Relaxed surfaces of Co3Ni2 (R-3m)

Miller indices refer to the conventional cell with roughly a = 2.5 Å, c = 30.5 Å. A slab's termination, or an adsorbate's site, needn't be the most stable one. Unless it was free, the lattice is the bulk crystal's, which may come from another functional.

A (0001) slab (6 Co and 4 Ni atoms, net moment 14.1 μB), relaxed in r2SCAN:
10
Lattice="2.4653 0 0 -1.2326 2.135 0 0 0 32.2289" pbc="T T F"
Ni 0 0 7.037
Co 1.233 0.712 9.027
Co 0 1.423 11.063
Co 0 0 13.079
Ni 1.233 0.712 15.101
Ni 0 1.423 17.128
Co 0 0 19.15
Co 1.233 0.712 21.166
Co 0 1.423 23.202
Ni 0 0 25.192

A (01-15) slab (18 Co and 12 Ni atoms, net moment 42.1 μB), relaxed in r2SCAN:
30
Lattice="2.4653 0 0 1.2326 10.7259 0 0 0 24.0918" pbc="T T F"
Ni 2.465 1.45 7.064
Ni 1.232 3.6 7.053
Co 2.465 5.743 7.06
Co 1.232 7.895 7.053
Co 2.465 10.048 7.058
Ni 1.233 0.746 9.029
Ni 2.465 2.9 9.04
Co 1.233 5.045 9.005
Co 2.465 7.178 9
Co 1.233 9.323 8.993
Ni 2.465 0.039 11.037
Ni 1.233 2.192 11.047
Co 2.466 4.33 11.048
Co 1.233 6.482 11.044
Co 2.465 8.619 11.042
Co 1.232 3.625 13.049
Co 2.465 5.762 13.048
Co 1.232 7.914 13.043
Ni 2.465 10.052 13.045
Ni 2.465 1.48 13.055
Ni 1.233 0.773 15.063
Co 2.465 2.921 15.098
Co 1.233 5.066 15.092
Co 2.465 7.199 15.087
Ni 1.233 9.344 15.052
Ni 2.466 0.068 17.028
Co 1.233 2.196 17.034
Co 2.466 4.349 17.039
Co 1.233 6.501 17.031
Ni 2.466 8.644 17.039

A (01-12) slab (15 Co and 10 Ni atoms, net moment 35 μB), relaxed in r2SCAN:
25
Lattice="2.4653 0 0 0 10.218 0 0 0 24.1686" pbc="T T F"
Ni 0 3.523 7.116
Co 1.233 1.509 7.518
Co 0 9.619 7.909
Co 1.233 7.525 8.319
Ni 0 5.433 8.66
Ni 1.233 3.328 9.148
Co 0 1.192 9.554
Co 1.233 9.322 9.956
Co 0 7.226 10.36
Ni 1.233 5.13 10.796
Ni 0 3.013 11.26
Co 1.233 0.913 11.681
Co 0 9.028 12.084
Co 1.233 6.926 12.488
Ni 0 4.826 12.909
Ni 1.233 2.709 13.373
Co 0 0.613 13.808
Co 1.233 8.735 14.212
Co 0 6.646 14.614
Ni 1.233 4.511 15.021
Ni 0 2.406 15.509
Co 1.233 0.314 15.85
Co 0 8.438 16.259
Co 1.233 6.33 16.65
Ni 0 4.316 17.052

A (01-18) slab (18 Co and 12 Ni atoms, net moment 42.2 μB), relaxed in r2SCAN:
30
Lattice="2.4653 0 0 0 11.6102 0 0 0 24.8098" pbc="T T F"
Ni 0 5.359 7.111
Co 1.233 7.419 7.453
Co 0 9.529 7.803
Co 1.233 0.018 8.178
Ni 0 2.098 8.524
Ni 1.233 4.208 8.837
Co 0 6.351 9.236
Co 1.233 8.474 9.602
Co 0 10.583 9.96
Ni 1.233 1.088 10.356
Ni 0 3.209 10.725
Co 1.233 5.305 11.106
Co 0 7.434 11.488
Co 1.233 9.539 11.86
Ni 0 0.04 12.213
Ni 1.233 2.148 12.597
Co 0 4.259 12.95
Co 1.233 6.364 13.322
Co 0 8.493 13.704
Ni 1.233 10.589 14.085
Ni 0 1.1 14.453
Co 1.233 3.215 14.849
Co 0 5.324 15.208
Co 1.233 7.447 15.573
Ni 0 9.59 15.972
Ni 1.233 0.09 16.286
Co 0 2.169 16.632
Co 1.233 4.269 17.007
Co 0 6.379 17.357
Ni 1.233 8.439 17.699
